Relaxed structures from a DFT study of Cl on N's site in InAl7N8 (Cm)

They can include metastable forms and reference structures, such as a clean host or a free molecule. Learned potentials proposed many of the starting structures, and made any amorphous part.

A periodic cell (Al56ClIn8N63), relaxed in r2SCAN:
128
Lattice="-10.1702 -6.3149 -0.003 10.1702 -6.3149 0.003 0.0301 -6.3149 10.9582" pbc="T T T"
In -5.015 -9.452 0.032
Cl -3.214 -6.363 0.042
Al -5.841 -6.323 0.016
Al 5.053 -6.316 0.031
N 7.01 -6.333 0.015
Al -0.028 -3.154 0.011
N 1.893 -3.178 0.012
N -2.98 -3.131 -0.002
N -2.911 -9.531 0.057
N -0.596 -10.996 0.932
Al 2.532 -7.879 0.94
Al 2.537 -4.748 0.94
Al -2.504 -11.131 0.981
Al 2.468 -10.98 0.993
Al -7.713 -7.977 0.991
N -0.486 -7.977 0.95
Al 7.62 -7.865 0.955
N -5.856 -7.839 1.031
N 4.42 -7.783 1.001
N -5.822 -4.808 1.034
N 4.405 -4.841 0.987
N -0.64 -4.606 1.018
N -0.66 -1.692 0.997
Al -2.454 -4.48 1.124
Al -2.176 -8.487 1.443
N 1.939 -7.911 2.741
Al 5.002 -4.792 2.74
N -3.295 -11.157 2.757
Al 5.021 -11.061 2.769
N 1.855 -11.025 2.752
Al -0.088 -10.935 2.782
Al 0.035 -7.977 2.816
N -8.32 -7.916 2.778
Al -5.179 -7.852 2.75
Al 5.038 -7.894 2.756
N 6.97 -7.898 2.759
Al 10.11 -7.897 2.766
N -3.324 -7.841 2.805
N -3.216 -4.74 2.789
Al -0.005 -4.734 2.772
N 1.9 -4.724 2.758
N -1.215 -9.407 2.895
N -5.863 -6.299 3.523
N 4.338 -6.339 3.528
N -0.748 -3.166 3.508
N -0.626 -12.611 3.641
N -0.596 -6.326 3.637
Al -2.535 -12.646 3.653
Al 2.423 -12.606 3.654
Al -7.61 -9.478 3.655
N -5.692 -9.483 3.659
Al -2.841 -9.518 3.674
Al 2.516 -9.474 3.709
N 4.483 -9.478 3.664
Al 7.532 -9.465 3.697
Al -2.518 -6.338 3.653
Al 2.466 -6.336 3.654
In 0.074 -9.475 5.233
N -2.964 -12.63 5.493
Al -0.036 -12.575 5.491
N 1.919 -12.62 5.508
N -8.065 -9.472 5.478
Al -5.16 -9.477 5.522
N -3.219 -9.481 5.517
Al 4.995 -9.48 5.527
N 6.99 -9.485 5.518
Al -0.035 -6.373 5.495
In -5.072 -6.331 5.458
N -2.963 -6.328 5.485
N 1.924 -6.331 5.503
In 5.096 -6.309 5.465
In -0.006 -3.165 5.465
N 2.285 -9.484 5.572
Al -2.541 -14.236 6.396
Al 2.538 -14.199 6.417
Al -7.642 -11.06 6.403
Al 7.627 -11.066 6.437
Al -2.511 -11.017 6.381
Al -2.517 -7.914 6.413
Al 2.578 -7.906 6.443
N -0.661 -14.081 6.466
N -0.651 -11.105 6.472
Al 2.591 -11.057 6.456
N 4.477 -10.977 6.525
N -5.77 -10.949 6.486
N -5.76 -8.005 6.49
N 4.465 -7.979 6.517
N -0.653 -7.847 6.465
N -0.662 -4.873 6.463
N -3.157 -14.246 8.229
Al 0.028 -14.196 8.195
N 1.929 -14.19 8.229
N -8.278 -11.059 8.21
Al -5.103 -11.038 8.213
N -3.18 -11.022 8.2
Al 0.039 -11.028 8.181
Al -5.082 -7.91 8.221
N -3.167 -7.919 8.23
Al -0.009 -7.917 8.185
N 1.904 -7.899 8.238
Al 5.09 -7.916 8.246
Al -0.019 -4.764 8.2
N 1.941 -11.07 8.253
Al 5.115 -11.04 8.257
N 7.029 -11.033 8.265
Al -2.477 -12.624 8.807
N -0.654 -12.608 8.937
Al -7.633 -12.634 9.022
N -5.774 -9.481 8.986
N 4.418 -9.471 9.037
N -0.676 -6.344 8.972
N -0.544 -15.784 9.104
Al 2.507 -15.787 9.101
N -5.714 -12.629 9.099
Al 2.618 -12.63 9.126
N 4.537 -12.64 9.143
Al 7.6 -12.643 9.127
Al -2.479 -9.468 9.115
N -0.57 -9.484 9.14
Al 2.522 -9.48 9.131
Al -2.449 -15.797 9.166
Al 0.058 -15.801 10.938
N 1.978 -15.782 10.942
N -7.899 -12.639 10.937
In 0.031 -12.597 10.909
N 2.143 -12.621 10.942
In -5.071 -9.479 10.947
In 0.088 -6.352 10.91

A periodic cell (Al28ClIn4N31, charge +2), relaxed in HSE06:
64
Lattice="-5.0701 6.3149 5.4776 5.0701 6.3149 -5.4776 -5.1002 6.3149 -5.4806" pbc="T T T"
Al -0.009 11.033 -8.157
N -0.734 9.464 -7.432
Al -2.621 9.439 -7.268
Al -2.502 12.628 -7.299
N -0.593 12.628 -7.293
Al -2.62 15.817 -7.268
N -2.879 6.313 -5.477
Al -0.77 6.313 -5.457
Al -5.103 9.499 -5.461
N -3.182 9.473 -5.456
In 0.005 9.452 -5.485
N 2.113 9.494 -5.47
In -5.08 12.629 -5.491
N -2.978 12.628 -5.479
Al -5.103 15.757 -5.462
N -3.182 15.784 -5.456
Cl 1.854 6.314 -5.446
Al -0.041 12.628 -5.441
Al -2.542 11.034 -4.577
Al -2.543 14.223 -4.577
N -5.667 8.004 -4.46
Al -2.615 7.963 -4.464
N -5.761 10.944 -4.479
N -0.67 11.147 -4.482
N -5.761 14.312 -4.479
N -5.668 17.251 -4.46
N -0.74 7.829 -4.44
Al 2.693 8.198 -4.325
N -3.186 11.021 -2.755
Al -0.005 11.037 -2.752
N -3.187 14.235 -2.755
N -3.19 4.709 -2.673
N 1.904 4.73 -2.683
Al -0.029 4.75 -2.723
Al -5.078 7.909 -2.679
N -3.189 7.918 -2.673
Al -0.029 7.876 -2.723
N 1.904 7.897 -2.684
Al -5.12 11.035 -2.737
Al -5.121 14.221 -2.737
Al -2.476 12.628 -2.191
N -0.702 6.313 -1.961
N -5.803 9.478 -1.955
N -0.65 12.628 -1.97
Al -7.651 12.628 -1.927
N -5.736 12.628 -1.855
Al -2.483 3.151 -1.824
N -0.575 3.151 -1.815
Al -2.591 6.313 -1.818
Al -2.482 9.476 -1.823
N -0.574 9.475 -1.815
N -3.161 6.313 0.017
N -2.957 9.447 0.008
In -5.065 9.489 -0.006
In -10.12 12.628 -0.014
Al -2.534 4.775 0.933
Al -2.534 7.851 0.933
N -5.741 7.795 0.996
Al -7.686 10.979 1.014
N -5.811 11.113 1.037
Al -2.378 10.742 1.153
N -3.179 4.735 2.739
Al -5.075 7.905 2.726
N -3.179 7.891 2.739

A periodic cell (Al28ClIn4N31), relaxed in HSE06:
64
Lattice="-5.0701 6.3149 5.4776 5.0701 6.3149 -5.4776 -5.1002 6.3149 -5.4806" pbc="T T T"
Al 0.033 11 -8.13
N -1.2 9.581 -8.037
Al -2.836 9.446 -7.274
Al -2.499 12.602 -7.298
N -0.577 12.623 -7.295
Al 2.518 9.457 -7.244
In 0.09 9.405 -5.697
N -2.856 6.347 -5.47
Al -0.717 6.371 -5.456
In -5.021 12.618 -5.508
N -2.925 12.606 -5.472
Al -5.048 15.758 -5.472
N -3.135 15.775 -5.464
Cl 1.896 6.283 -5.42
N -3.232 9.47 -5.432
N 2.31 9.499 -5.365
Al -0.022 12.582 -5.446
Al -2.502 11.005 -4.572
Al -2.508 14.213 -4.588
N -0.631 11.08 -4.505
N -5.696 14.279 -4.517
N -5.512 17.303 -4.521
N -0.729 7.877 -4.421
N -5.632 7.983 -4.419
Al -2.595 7.985 -4.447
N -5.709 10.988 -4.442
Al 2.718 8.135 -4.297
Al 0.009 11.019 -2.772
N -3.156 14.235 -2.797
N -3.141 4.729 -2.679
Al -0.082 4.782 -2.741
N 1.784 4.799 -2.671
Al -5.048 7.909 -2.653
Al -0.011 7.892 -2.726
N -3.16 11.01 -2.735
Al -5.086 11.065 -2.714
Al -5.143 14.352 -2.686
N -3.166 7.935 -2.639
N 1.928 7.898 -2.649
Al -2.508 12.637 -2.155
N -0.713 6.339 -1.952
N -0.678 12.613 -2.004
N -5.756 9.494 -1.93
Al -7.642 12.635 -1.903
N -5.733 12.661 -1.86
N -0.586 3.149 -1.827
Al -2.58 6.322 -1.795
Al -7.644 9.502 -1.782
Al -2.447 9.485 -1.765
N -0.546 9.478 -1.809
In -10.102 12.668 -0.066
Al -0.085 3.189 0.048
N -3.138 6.296 0.041
In -4.986 9.52 0.028
N -2.885 9.441 0.074
Al -2.486 4.771 0.978
N -5.711 7.79 0.951
Al -2.486 7.827 0.97
Al -7.688 11.001 0.995
N -5.82 11.138 1.007
Al -2.126 10.479 1.45
N -3.262 7.827 2.747
Al -5.127 7.884 2.703
N -3.159 4.736 2.774

A periodic cell (Al28ClIn4N31, charge +1, net moment 1 μB), relaxed in HSE06:
64
Lattice="-5.0701 6.3149 5.4776 5.0701 6.3149 -5.4776 -5.1002 6.3149 -5.4806" pbc="T T T"
Al -0.009 11.038 -8.167
N -0.741 9.465 -7.438
Al -2.624 9.431 -7.261
Al -2.5 12.628 -7.287
N -0.593 12.628 -7.286
Al -2.625 15.826 -7.262
Al -5.105 9.459 -5.46
In 0.011 9.455 -5.493
N 2.114 9.496 -5.473
In -5.079 12.627 -5.48
N -2.973 12.628 -5.468
Al -5.104 15.798 -5.459
N -2.7 6.313 -5.434
Al -0.746 6.314 -5.445
Cl 1.857 6.313 -5.443
N -3.177 9.466 -5.448
Al -0.041 12.627 -5.437
N -3.176 15.79 -5.448
Al -2.536 11.027 -4.571
Al -2.535 14.229 -4.572
Al -2.582 7.951 -4.464
N -5.76 10.93 -4.495
N -0.663 11.14 -4.488
N -5.76 14.326 -4.495
N -0.697 7.845 -4.424
N -5.699 7.991 -4.445
N -5.697 17.266 -4.445
Al 2.676 8.199 -4.318
N -3.217 10.994 -2.764
N -3.216 14.262 -2.764
N -3.184 4.713 -2.676
Al -0.019 4.745 -2.71
N 1.908 4.729 -2.665
Al -5.08 7.904 -2.689
N -3.185 7.913 -2.676
Al -0.019 7.882 -2.711
N 1.907 7.897 -2.665
Al -5.139 11.031 -2.748
Al -0.017 11.057 -2.736
Al -5.137 14.226 -2.749
Al -2.565 12.628 -2.216
N -0.778 12.627 -2.067
N -0.7 6.314 -1.955
N -5.812 9.476 -1.96
Al -7.674 12.628 -1.882
N -5.726 12.629 -1.87
N -0.58 3.149 -1.815
Al -2.487 3.154 -1.823
Al -2.589 6.313 -1.818
Al -2.489 9.472 -1.824
N -0.582 9.476 -1.813
N -3.161 6.314 0.014
N -2.955 9.446 0.005
In -5.058 9.485 -0.017
Al -2.531 4.775 0.93
Al -2.53 7.852 0.929
N -5.732 7.799 0.989
Al -7.652 10.99 1.013
N -5.766 11.097 1.054
Al -2.392 10.744 1.159
N -3.177 4.735 2.73
Al -5.086 7.882 2.741
N -3.175 7.892 2.73
In -4.996 6.314 5.385

A periodic cell (Al28ClIn4N31, charge +2), relaxed in DD-RSH-CAM:
64
Lattice="-5.0701 6.3149 5.4776 5.0701 6.3149 -5.4776 -5.1002 6.3149 -5.4806" pbc="T T T"
Al -0.009 11.031 -8.158
N -0.733 9.463 -7.434
Al -2.619 9.438 -7.268
Al -2.501 12.628 -7.3
N -0.593 12.628 -7.293
Al -2.619 15.818 -7.268
N -2.88 6.313 -5.476
Al -0.776 6.313 -5.455
Al -5.102 9.5 -5.46
N -3.181 9.473 -5.456
In 0.003 9.452 -5.483
N 2.115 9.497 -5.468
In -5.082 12.629 -5.492
N -2.976 12.628 -5.482
Al -5.103 15.755 -5.46
N -3.181 15.783 -5.456
Cl 1.864 6.314 -5.446
Al -0.041 12.629 -5.439
Al -2.541 11.035 -4.579
Al -2.541 14.221 -4.579
N -5.668 8.01 -4.457
Al -2.615 7.963 -4.463
N -5.761 10.943 -4.478
N -0.671 11.149 -4.481
N -5.761 14.313 -4.477
N -5.669 17.246 -4.458
N -0.745 7.826 -4.439
Al 2.695 8.205 -4.323
N -3.185 11.023 -2.757
Al -0.005 11.038 -2.753
N -3.186 14.233 -2.757
N -3.191 4.708 -2.673
N 1.905 4.727 -2.684
Al -0.03 4.751 -2.725
Al -5.078 7.91 -2.68
N -3.19 7.918 -2.673
Al -0.03 7.875 -2.725
N 1.905 7.9 -2.685
Al -5.121 11.035 -2.737
Al -5.122 14.221 -2.737
Al -2.473 12.628 -2.195
N -0.703 6.313 -1.964
N -5.803 9.479 -1.957
N -0.65 12.628 -1.975
Al -7.652 12.628 -1.925
N -5.739 12.628 -1.853
Al -2.483 3.151 -1.822
N -0.576 3.152 -1.815
Al -2.59 6.313 -1.82
Al -2.482 9.476 -1.822
N -0.575 9.475 -1.816
N -3.159 6.313 0.017
N -2.956 9.444 0.01
In -5.068 9.49 -0.005
In -10.126 12.628 -0.012
Al -2.532 4.775 0.934
Al -2.532 7.851 0.934
N -5.742 7.792 0.997
Al -7.686 10.979 1.014
N -5.816 11.116 1.038
Al -2.377 10.736 1.155
N -3.179 4.737 2.74
Al -5.075 7.904 2.725
N -3.18 7.89 2.74

A periodic cell (Al28ClIn4N31), relaxed in DD-RSH-CAM:
64
Lattice="-5.0701 6.3149 5.4776 5.0701 6.3149 -5.4776 -5.1002 6.3149 -5.4806" pbc="T T T"
Al 0.032 11.001 -8.135
N -1.198 9.581 -8.032
Al -2.832 9.446 -7.275
Al -2.499 12.603 -7.299
N -0.578 12.624 -7.296
Al 2.518 9.457 -7.245
In 0.09 9.406 -5.684
N -2.858 6.346 -5.47
Al -0.726 6.37 -5.455
In -5.024 12.618 -5.507
N -2.925 12.607 -5.475
Al -5.047 15.757 -5.472
N -3.133 15.775 -5.464
Cl 1.903 6.294 -5.425
N -3.229 9.471 -5.433
N 2.309 9.502 -5.364
Al -0.021 12.582 -5.446
Al -2.502 11.008 -4.574
Al -2.505 14.211 -4.59
N -0.633 11.086 -4.501
N -5.698 14.281 -4.517
N -5.513 17.296 -4.52
N -0.735 7.871 -4.418
N -5.632 7.989 -4.417
Al -2.597 7.984 -4.446
N -5.708 10.985 -4.441
Al 2.723 8.144 -4.296
Al 0.008 11.022 -2.771
N -3.155 14.233 -2.801
N -3.143 4.729 -2.681
Al -0.079 4.783 -2.743
N 1.787 4.794 -2.67
Al -5.048 7.911 -2.654
Al -0.014 7.89 -2.727
N 1.929 7.901 -2.652
N -3.159 11.013 -2.736
Al -5.087 11.063 -2.714
Al -5.145 14.35 -2.69
N -3.167 7.935 -2.639
Al -2.503 12.638 -2.161
N -0.712 6.337 -1.954
N -0.676 12.615 -2.005
N -5.757 9.494 -1.93
Al -7.645 12.635 -1.902
N -5.74 12.659 -1.859
N -0.586 3.149 -1.827
Al -2.578 6.321 -1.797
Al -7.644 9.502 -1.782
Al -2.447 9.485 -1.764
N -0.547 9.477 -1.81
In -10.109 12.666 -0.061
Al -0.083 3.189 0.049
N -3.135 6.295 0.04
In -4.988 9.521 0.029
N -2.884 9.438 0.076
Al -2.482 4.771 0.978
N -5.71 7.787 0.953
Al -2.486 7.827 0.968
Al -7.686 11 0.996
N -5.822 11.141 1.009
Al -2.122 10.469 1.454
N -3.261 7.828 2.747
Al -5.125 7.883 2.703
N -3.16 4.736 2.773

A periodic cell (Al28ClIn4N31, charge +1, net moment 1 μB), relaxed in DD-RSH-CAM:
64
Lattice="-5.0701 6.3149 5.4776 5.0701 6.3149 -5.4776 -5.1002 6.3149 -5.4806" pbc="T T T"
Al -0.009 11.036 -8.166
N -0.74 9.463 -7.44
Al -2.622 9.429 -7.26
Al -2.5 12.628 -7.289
N -0.594 12.628 -7.288
Al -2.623 15.828 -7.262
Al -5.105 9.462 -5.459
In 0.009 9.455 -5.491
N 2.116 9.499 -5.471
In -5.081 12.627 -5.482
N -2.972 12.628 -5.471
Al -5.103 15.795 -5.458
N -2.708 6.313 -5.433
Al -0.757 6.314 -5.443
Cl 1.864 6.313 -5.442
N -3.176 9.467 -5.449
Al -0.041 12.627 -5.437
N -3.174 15.789 -5.449
Al -2.534 11.029 -4.574
Al -2.534 14.227 -4.574
Al -2.583 7.951 -4.464
N -5.76 10.93 -4.492
N -0.664 11.144 -4.487
N -5.76 14.327 -4.493
N -0.702 7.841 -4.423
N -5.699 7.998 -4.443
N -5.698 17.26 -4.443
Al 2.678 8.205 -4.317
N -3.214 10.998 -2.765
N -3.212 14.259 -2.766
N -3.185 4.712 -2.676
Al -0.02 4.747 -2.713
N 1.909 4.725 -2.667
Al -5.081 7.906 -2.689
N -3.186 7.913 -2.676
Al -0.02 7.881 -2.714
N 1.908 7.9 -2.666
Al -5.138 11.032 -2.748
Al -0.017 11.057 -2.737
Al -5.135 14.225 -2.749
Al -2.559 12.628 -2.218
N -0.773 12.627 -2.066
N -0.7 6.314 -1.959
N -5.811 9.479 -1.962
Al -7.674 12.628 -1.882
N -5.729 12.629 -1.868
Al -2.487 3.154 -1.821
N -0.581 3.15 -1.816
Al -2.588 6.313 -1.82
Al -2.489 9.472 -1.822
N -0.583 9.475 -1.814
N -3.159 6.314 0.013
N -2.954 9.444 0.006
In -5.061 9.486 -0.015
Al -2.529 4.776 0.931
Al -2.528 7.851 0.93
N -5.733 7.796 0.99
Al -7.653 10.99 1.014
N -5.771 11.1 1.055
Al -2.39 10.737 1.16
N -3.176 4.735 2.73
Al -5.086 7.882 2.74
N -3.174 7.892 2.729
In -5.006 6.314 5.392
